Relaxed structures from a DFT study of Sn in place of Al at the 180° domain wall on (10-10) in wurtzite AlN

They can include metastable forms and reference structures, such as a clean host or a free molecule. Learned potentials proposed many of the starting structures, and made any amorphous part.

The defect with the wall at one place (Al107N108Sn, charge +1), relaxed in r2SCAN+rVV10:
216
Lattice="9.9454 0 0 0 9.3111 0 -0.0006 1.5534 24.2525" pbc="T T T"
N 2.727 2.242 0.941
Al 4.646 2.242 0.944
N 7.699 2.242 0.94
Al 9.618 2.242 0.941
N 2.727 5.346 0.941
Al 4.646 5.346 0.944
N 7.699 5.346 0.94
Al 9.618 5.346 0.941
N 2.727 8.449 0.941
Al 4.646 8.449 0.944
N 7.699 8.449 0.941
Al 9.618 8.449 0.942
N 0.257 0.69 1.809
Al 2.144 0.69 1.798
N 5.229 0.69 1.813
Al 7.116 0.69 1.798
N 0.257 3.794 1.807
Al 2.144 3.794 1.796
N 5.23 3.794 1.812
Al 7.116 3.794 1.797
N 0.257 6.897 1.81
Al 2.144 6.898 1.798
N 5.229 6.897 1.813
Al 7.116 6.897 1.798
N 2.735 0.691 3.6
Al 4.63 0.691 3.6
N 7.708 0.691 3.601
Al 9.602 0.691 3.595
N 2.736 3.794 3.597
Al 4.63 3.794 3.599
N 7.708 3.794 3.599
Al 9.602 3.794 3.591
N 2.735 6.898 3.6
Al 4.63 6.897 3.6
N 7.708 6.897 3.601
Al 9.602 6.897 3.595
N 0.249 2.245 4.487
Al 2.148 2.244 4.482
N 5.221 2.243 4.495
Al 7.119 2.243 4.484
N 0.249 5.343 4.487
Al 2.148 5.344 4.482
N 5.221 5.345 4.495
Al 7.119 5.345 4.484
N 0.249 8.45 4.488
Al 2.147 8.45 4.483
N 5.221 8.45 4.496
Al 7.119 8.45 4.483
N 2.734 2.245 6.283
Al 4.63 2.245 6.277
N 7.706 2.244 6.286
Al 9.602 2.25 6.264
N 2.734 5.343 6.283
Al 4.63 5.344 6.277
N 7.706 5.344 6.286
Al 9.602 5.338 6.264
N 2.732 8.45 6.287
Al 4.629 8.45 6.279
N 7.706 8.45 6.286
Al 9.602 8.45 6.266
N 0.246 0.698 7.158
Al 2.145 0.696 7.162
N 5.218 0.691 7.182
Al 7.112 0.693 7.162
N 0.245 3.794 7.181
Al 2.144 3.794 7.171
N 5.217 3.794 7.185
Al 7.114 3.794 7.172
N 0.246 6.891 7.159
Al 2.145 6.893 7.162
N 5.218 6.897 7.181
Al 7.112 6.896 7.162
Al 9.593 0.723 8.919
Al 9.593 6.866 8.919
N 2.731 0.703 8.965
Al 4.623 0.705 8.961
N 7.699 0.687 8.975
N 2.725 3.794 8.975
Al 4.626 3.794 8.968
N 7.705 3.794 8.975
Al 9.601 3.794 8.962
N 2.731 6.886 8.965
Al 4.623 6.884 8.961
N 7.699 6.902 8.974
N 0.287 8.45 9.743
Al 2.193 8.45 9.828
Al 7.053 8.45 9.818
N 0.236 2.238 9.875
Al 2.138 2.246 9.862
N 5.215 2.244 9.874
Al 7.106 2.246 9.857
Al 2.138 5.343 9.862
N 5.215 5.345 9.874
Al 7.106 5.343 9.857
N 0.236 5.351 9.875
N 5.175 8.45 9.868
N 7.703 2.237 11.661
N 2.74 2.256 11.657
Al 4.62 2.258 11.666
Al 9.588 2.288 11.667
N 2.74 5.333 11.657
Al 4.621 5.331 11.666
Al 9.588 5.301 11.667
N 7.703 5.352 11.661
Sn 9.608 8.45 11.676
N 2.696 8.45 11.665
Al 4.602 8.45 11.672
N 7.566 8.45 11.659
Al 2.157 3.795 12.542
N 5.212 3.795 12.544
Al 7.124 3.795 12.539
Al 7.054 6.863 12.546
Al 7.054 10.037 12.546
N 0.236 3.795 12.552
N 0.288 6.784 12.601
Al 2.224 6.868 12.567
N 5.154 6.893 12.553
Al 2.224 10.032 12.567
N 5.154 10.007 12.553
N 0.288 10.116 12.601
Al 0.338 3.795 14.438
N 2.257 3.795 14.416
Al 5.316 3.795 14.43
N 7.237 3.795 14.409
N 2.283 6.897 14.435
Al 5.292 6.896 14.444
N 7.218 6.896 14.404
N 2.283 10.004 14.435
Al 5.292 10.005 14.444
N 7.218 10.004 14.404
Al 0.373 6.878 14.485
Al 0.373 10.023 14.485
Al 7.81 2.243 15.287
N 9.7 2.25 15.309
Al 2.849 2.255 15.303
N 4.731 2.25 15.298
Al 2.849 5.335 15.303
N 4.731 5.34 15.298
Al 7.81 5.347 15.287
N 9.7 5.34 15.309
Al 2.852 8.45 15.31
N 4.731 8.45 15.303
Al 7.805 8.45 15.277
N 9.704 8.45 15.279
Al 0.353 2.249 17.109
N 2.248 2.245 17.086
Al 5.328 2.245 17.1
N 7.222 2.243 17.077
Al 0.353 5.341 17.109
N 2.248 5.344 17.086
Al 5.328 5.345 17.099
N 7.222 5.347 17.077
Al 0.35 8.45 17.102
N 2.244 8.45 17.086
Al 5.332 8.45 17.101
N 7.227 8.45 17.071
Al 2.838 3.795 17.989
N 4.735 3.795 17.98
Al 7.806 3.795 17.981
N 9.704 3.795 17.986
Al 2.836 6.898 17.985
N 4.734 6.899 17.976
Al 7.808 6.898 17.978
N 9.706 6.899 17.976
Al 2.836 10.004 17.985
N 4.734 10.002 17.976
Al 7.808 10.003 17.978
N 9.706 10.002 17.976
Al 0.348 3.795 19.783
N 2.246 3.795 19.772
Al 5.321 3.795 19.778
N 7.218 3.795 19.767
Al 0.348 6.899 19.777
N 2.246 6.899 19.769
Al 5.321 6.899 19.776
N 7.219 6.899 19.764
Al 0.348 10.002 19.777
N 2.246 10.003 19.769
Al 5.321 10.003 19.776
N 7.219 10.002 19.764
Al 2.838 2.243 20.663
N 4.732 2.243 20.662
Al 7.81 2.243 20.659
N 9.704 2.242 20.662
Al 2.838 5.347 20.663
N 4.732 5.347 20.662
Al 7.81 5.347 20.659
N 9.704 5.348 20.662
Al 2.838 8.451 20.661
N 4.732 8.451 20.661
Al 7.81 8.451 20.658
N 9.705 8.451 20.661
N 7.211 2.243 22.448
N 7.211 5.347 22.448
N 2.239 8.451 22.45
N 7.211 8.451 22.448
Al 0.351 2.243 22.462
N 2.238 2.243 22.451
Al 5.324 2.243 22.462
Al 0.351 5.348 22.462
N 2.238 5.347 22.451
Al 5.324 5.347 22.462
Al 0.351 8.451 22.461
Al 5.324 8.451 22.461
Al 2.823 3.795 23.316
N 4.742 3.795 23.32
Al 7.795 3.795 23.315
N 9.714 3.795 23.319
Al 2.823 6.899 23.316
N 4.742 6.899 23.321
Al 7.795 6.899 23.315
N 9.714 6.899 23.319
Al 2.823 10.002 23.317
N 4.742 10.002 23.321
Al 7.795 10.002 23.315
N 9.714 10.002 23.32

The defect with the wall at one place (Al107N108Sn, charge +1), relaxed in r2SCAN+rVV10:
216
Lattice="9.9454 0 0 0 9.3111 0 -0.0006 1.5534 24.2525" pbc="T T T"
N 2.728 2.242 0.94
Al 4.647 2.242 0.943
N 7.7 2.242 0.94
Al 9.619 2.241 0.941
N 2.728 5.346 0.94
Al 4.647 5.346 0.943
N 7.7 5.346 0.94
Al 9.619 5.346 0.942
N 2.728 8.449 0.941
Al 4.647 8.449 0.944
N 7.7 8.449 0.941
Al 9.619 8.449 0.943
N 0.258 0.69 1.81
Al 2.145 0.69 1.797
N 5.23 0.69 1.813
Al 7.117 0.69 1.798
N 0.258 3.794 1.807
Al 2.145 3.794 1.796
N 5.231 3.794 1.811
Al 7.117 3.794 1.797
N 0.258 6.897 1.81
Al 2.145 6.897 1.797
N 5.23 6.897 1.813
Al 7.117 6.897 1.798
N 2.736 0.691 3.6
Al 4.63 0.691 3.6
N 7.708 0.691 3.601
Al 9.603 0.691 3.596
N 2.737 3.794 3.597
Al 4.631 3.794 3.598
N 7.708 3.794 3.599
Al 9.602 3.794 3.591
N 2.736 6.897 3.6
Al 4.63 6.897 3.6
N 7.708 6.897 3.601
Al 9.603 6.897 3.596
N 0.249 2.245 4.487
Al 2.148 2.244 4.482
N 5.222 2.243 4.495
Al 7.119 2.243 4.484
N 0.249 5.343 4.487
Al 2.148 5.344 4.482
N 5.222 5.345 4.495
Al 7.119 5.345 4.484
N 0.249 8.45 4.489
Al 2.148 8.45 4.483
N 5.221 8.45 4.496
Al 7.119 8.45 4.484
N 2.734 2.245 6.283
Al 4.63 2.245 6.277
N 7.706 2.244 6.287
Al 9.602 2.25 6.265
N 2.734 5.343 6.283
Al 4.63 5.343 6.277
N 7.706 5.344 6.287
Al 9.602 5.338 6.265
N 2.731 8.45 6.287
Al 4.629 8.45 6.279
N 7.705 8.45 6.287
Al 9.602 8.45 6.266
N 0.246 0.698 7.159
Al 2.145 0.696 7.162
N 5.218 0.692 7.181
Al 7.112 0.693 7.165
N 0.245 3.794 7.183
Al 2.144 3.794 7.171
N 5.217 3.794 7.185
Al 7.114 3.794 7.175
N 0.246 6.89 7.159
Al 2.145 6.893 7.162
N 5.218 6.897 7.181
Al 7.112 6.896 7.165
Al 9.591 0.723 8.918
Al 9.591 6.866 8.918
N 2.731 0.704 8.964
Al 4.622 0.705 8.959
N 7.698 0.686 8.977
N 2.724 3.794 8.975
Al 4.625 3.794 8.967
N 7.704 3.794 8.979
Al 9.599 3.794 8.963
N 2.731 6.885 8.964
Al 4.622 6.884 8.959
N 7.698 6.902 8.977
N 0.288 8.45 9.739
Al 2.197 8.45 9.83
Al 7.053 8.45 9.827
N 0.236 2.237 9.878
Al 2.141 2.246 9.866
N 5.215 2.244 9.874
Al 7.108 2.245 9.866
Al 2.141 5.343 9.866
N 5.215 5.345 9.874
Al 7.108 5.344 9.866
N 0.236 5.352 9.878
N 5.173 8.45 9.867
N 7.697 2.237 11.669
N 2.732 2.254 11.66
Al 4.624 2.256 11.661
Al 9.591 2.288 11.666
N 2.732 5.335 11.66
Al 4.624 5.333 11.661
Al 9.591 5.302 11.666
N 7.697 5.352 11.669
Sn 9.611 8.45 11.669
N 2.686 8.45 11.666
Al 4.608 8.45 11.668
N 7.561 8.45 11.665
N 0.246 3.794 12.579
Al 2.143 3.795 12.567
N 5.217 3.795 12.567
Al 7.106 3.795 12.568
N 0.29 6.787 12.638
Al 2.196 6.867 12.583
N 5.174 6.893 12.569
Al 7.05 6.864 12.582
Al 2.196 10.033 12.583
N 5.174 10.007 12.569
Al 7.05 10.036 12.583
N 0.29 10.113 12.637
N 7.708 6.897 14.347
N 7.708 10.003 14.347
N 2.738 3.795 14.356
Al 4.627 3.795 14.373
N 7.713 3.795 14.352
Al 9.599 3.795 14.386
N 2.741 6.895 14.373
Al 4.623 6.896 14.39
Al 9.591 6.874 14.431
N 2.741 10.005 14.373
Al 4.623 10.005 14.39
Al 9.591 10.027 14.431
Al 2.16 2.249 15.246
N 5.212 2.245 15.232
Al 7.127 2.249 15.236
Al 2.16 5.34 15.246
N 5.212 5.344 15.232
Al 7.127 5.34 15.236
N 0.233 8.45 15.229
Al 2.158 8.45 15.239
N 5.212 8.45 15.231
Al 7.126 8.45 15.232
N 0.239 2.256 15.256
N 0.239 5.333 15.256
Al 0.344 2.248 17.137
N 2.263 2.245 17.112
Al 5.312 2.244 17.121
N 7.234 2.243 17.102
Al 0.345 5.341 17.137
N 2.263 5.345 17.112
Al 5.312 5.346 17.121
N 7.234 5.346 17.102
Al 0.34 8.45 17.127
N 2.257 8.45 17.105
Al 5.315 8.45 17.12
N 7.236 8.45 17.099
Al 2.846 3.795 17.982
N 4.731 3.795 17.98
Al 7.814 3.795 17.976
N 9.7 3.795 17.99
Al 2.843 6.899 17.977
N 4.73 6.899 17.976
Al 7.814 6.898 17.974
N 9.701 6.898 17.98
Al 2.843 10.002 17.977
N 4.73 10.001 17.976
Al 7.814 10.003 17.974
N 9.701 10.002 17.979
Al 0.353 3.795 19.788
N 2.249 3.795 19.77
Al 5.326 3.795 19.781
N 7.221 3.795 19.766
Al 0.353 6.899 19.782
N 2.249 6.899 19.766
Al 5.326 6.899 19.779
N 7.221 6.899 19.764
Al 0.353 10.002 19.782
N 2.249 10.002 19.766
Al 5.326 10.002 19.779
N 7.221 10.002 19.764
Al 2.839 2.242 20.659
N 4.735 2.243 20.66
Al 7.811 2.243 20.658
N 9.707 2.242 20.663
Al 2.84 5.348 20.66
N 4.735 5.348 20.66
Al 7.811 5.347 20.658
N 9.707 5.348 20.663
Al 2.839 8.451 20.659
N 4.735 8.451 20.66
Al 7.811 8.451 20.657
N 9.707 8.451 20.661
N 2.241 2.243 22.449
N 7.213 2.243 22.448
N 2.241 5.347 22.45
N 7.213 5.347 22.448
N 2.241 8.451 22.449
N 7.213 8.451 22.448
Al 0.354 2.242 22.463
Al 5.327 2.243 22.462
Al 0.354 5.348 22.463
Al 5.327 5.347 22.462
Al 0.354 8.451 22.462
Al 5.327 8.451 22.461
Al 2.825 3.795 23.315
N 4.744 3.795 23.32
Al 7.796 3.795 23.314
N 9.716 3.795 23.319
Al 2.825 6.899 23.315
N 4.744 6.899 23.32
Al 7.796 6.899 23.314
N 9.716 6.899 23.319
Al 2.825 10.002 23.316
N 4.744 10.002 23.32
Al 7.796 10.002 23.315
N 9.716 10.002 23.32
